Relaxed structures from a DFT study of C on Se's site in free-standing monolayer SnSe (puckered)

They can include metastable forms and reference structures, such as a clean host or a free molecule. Learned potentials proposed many of the starting structures, and made any amorphous part.

A slab (CSe49Sn50, charge -1, net moment 1 μB), relaxed in rev-vdW-DF2:
100
Lattice="21.3365 0 0 0 21.9672 0 0 0 19" pbc="T T F"
Sn 4.265 0.045 8.017
Sn 17.055 0.097 8.041
Sn 21.324 4.42 8.045
Sn 4.258 4.48 8.039
Sn 8.523 0.076 8.085
Sn 12.792 0.088 8.09
Sn 21.314 0.086 8.117
Se 2.172 2.558 8.077
Sn 8.523 4.473 8.107
Sn 12.813 4.488 8.123
Sn 17.07 8.844 8.135
Sn 4.261 8.874 8.127
Sn 8.536 8.881 8.124
Sn 12.81 8.864 8.137
Sn 21.334 8.856 8.128
Sn 12.796 13.243 8.115
Sn 4.261 13.283 8.124
Sn 8.519 13.29 8.133
Sn 17.071 13.253 8.121
Sn 21.333 13.265 8.112
Sn 8.526 17.634 8.092
Sn 4.231 17.682 8.13
Sn 12.795 17.658 8.102
Sn 17.058 17.653 8.079
Sn 21.325 17.676 8.053
Se 19.198 20.133 8.145
Se 6.4 2.528 8.161
Se 10.675 2.549 8.184
Se 14.947 2.543 8.199
Sn 17.131 4.414 8.163
Se 2.131 6.923 8.209
Se 10.668 6.929 8.224
Se 14.967 6.904 8.24
Se 19.218 6.916 8.223
Se 6.423 6.959 8.209
Se 2.137 11.329 8.213
Se 6.382 11.336 8.22
Se 10.697 11.323 8.208
Se 14.956 11.306 8.223
Se 19.209 11.32 8.218
Se 2.104 15.729 8.187
Se 6.404 15.714 8.188
Se 10.686 15.697 8.189
Se 14.955 15.728 8.203
Se 19.198 15.716 8.172
Se 2.114 20.122 8.213
Se 6.421 20.087 8.154
Se 10.675 20.117 8.179
Se 14.931 20.111 8.159
Se 19.268 2.464 8.375
C 0.247 0.45 10.279
Se 4.255 0.264 10.716
Se 17.082 0.291 10.74
Se 4.281 4.716 10.747
Se 21.289 18.004 10.746
Se 8.523 0.349 10.787
Se 12.807 0.348 10.798
Sn 1.891 2.033 10.755
Se 0.015 4.645 10.757
Se 8.524 4.715 10.817
Se 12.807 4.722 10.833
Se 17.082 4.696 10.848
Se 0.011 9.125 10.835
Se 4.267 9.127 10.835
Se 12.801 9.126 10.834
Se 17.091 9.106 10.846
Se 8.532 9.157 10.83
Se -0.002 13.536 10.817
Se 8.548 13.515 10.82
Se 12.821 13.526 10.823
Se 17.08 13.542 10.827
Se 4.232 13.574 10.829
Se 4.287 17.862 10.812
Se 8.545 17.91 10.795
Se 12.806 17.931 10.8
Se 17.081 17.946 10.796
Sn 1.5 20.555 10.849
Sn 6.329 2.256 10.87
Sn 10.641 2.277 10.894
Sn 15.001 2.252 10.904
Sn 2.127 6.588 10.912
Sn 6.358 6.648 10.917
Sn 19.212 6.583 10.925
Sn 10.672 6.651 10.93
Sn 14.933 11.035 10.932
Sn 2.123 11.066 10.923
Sn 6.396 11.084 10.929
Sn 10.636 11.106 10.926
Sn 19.213 11.057 10.928
Sn 2.118 15.525 10.902
Sn 10.63 15.458 10.906
Sn 14.916 15.453 10.913
Sn 19.212 15.493 10.887
Sn 6.285 15.61 10.921
Sn 6.306 19.818 10.878
Sn 19.136 19.845 10.857
Sn 10.658 19.856 10.892
Sn 14.941 19.919 10.881
Sn 19.792 1.675 10.983
Sn 14.982 6.635 10.955

A slab (CSe49Sn50, charge -2), relaxed in rev-vdW-DF2:
100
Lattice="21.3365 0 0 0 21.9672 0 0 0 19" pbc="T T F"
Se 19.146 2.564 7.969
Sn 4.251 0.062 8.148
Sn 0.024 4.389 8.11
Sn 17.081 4.467 8.104
Sn 17.097 21.949 8.114
Sn 8.543 0.077 8.182
Sn 12.818 0.067 8.176
Sn 21.305 0.129 8.154
Se 14.926 2.527 8.225
Sn 8.511 4.481 8.21
Sn 12.818 4.469 8.187
Sn 0.007 8.849 8.207
Sn 4.272 8.836 8.224
Sn 8.527 8.877 8.231
Sn 12.795 8.889 8.215
Sn 17.08 8.873 8.21
Sn 8.54 13.238 8.217
Sn 0.011 13.272 8.212
Sn 4.269 13.262 8.219
Sn 12.836 13.312 8.242
Sn 17.077 13.296 8.225
Sn 8.532 17.644 8.207
Sn 12.821 17.608 8.201
Sn 0.021 17.689 8.171
Sn 4.259 17.676 8.179
Se 6.423 20.087 8.243
Se 14.899 20.059 8.242
Se 2.094 2.46 8.335
Se 6.393 2.53 8.275
Se 10.66 2.544 8.262
Sn 4.188 4.392 8.258
Se 2.118 6.913 8.289
Se 6.371 6.904 8.319
Se 10.67 6.935 8.299
Se 19.205 6.924 8.264
Se 14.911 6.965 8.273
Se 2.125 11.324 8.3
Se 6.378 11.298 8.307
Se 10.637 11.313 8.298
Se 14.967 11.339 8.304
Se 19.201 11.335 8.292
Se 2.148 15.704 8.254
Se 6.39 15.716 8.293
Se 10.649 15.675 8.285
Se 14.91 15.685 8.287
Se 19.24 15.73 8.282
Sn 17.173 17.742 8.269
Se 19.147 20.024 8.286
Se 2.157 20.089 8.259
Se 10.664 20.112 8.265
C 21.068 0.418 10.343
Sn 19.452 2.015 10.7
Se 4.282 0.263 10.843
Se 17.059 0.255 10.818
Se 21.317 4.62 10.845
Se 17.063 4.704 10.823
Se 8.534 0.341 10.889
Se 12.814 0.347 10.875
Sn 15.021 2.249 10.932
Se 8.532 4.719 10.916
Se 12.808 4.718 10.896
Se 4.237 9.096 10.933
Se 8.526 9.112 10.928
Se 17.074 9.119 10.918
Se 21.324 9.121 10.914
Se 12.815 9.151 10.921
Se 0.002 13.533 10.917
Se 4.26 13.527 10.92
Se 8.513 13.508 10.928
Se 12.774 13.485 10.933
Se 17.111 13.569 10.93
Se 0.069 17.939 10.859
Se 4.265 17.932 10.899
Se 8.541 17.918 10.901
Se 12.786 17.899 10.903
Sn 1.488 1.64 11.006
Sn 6.327 2.237 10.978
Sn 10.697 2.275 10.97
Se 4.246 4.685 10.952
Sn 2.114 6.553 10.992
Sn 6.349 6.628 11.031
Sn 14.99 6.637 10.977
Sn 19.222 6.564 10.965
Sn 10.662 6.657 11.001
Sn 2.129 11.049 11.007
Sn 6.402 11.031 11.014
Sn 10.706 11.106 11.01
Sn 14.946 11.081 11.008
Sn 19.216 11.059 10.998
Sn 6.413 15.438 10.996
Sn 10.699 15.444 10.998
Sn 2.112 15.515 10.971
Sn 19.233 15.524 10.993
Sn 15.054 15.608 11.01
Se 17.027 17.839 10.955
Sn 2.184 19.824 10.957
Sn 10.674 19.843 10.976
Sn 15.03 19.82 10.969
Sn 6.381 19.925 10.963
Sn 19.837 20.576 10.981
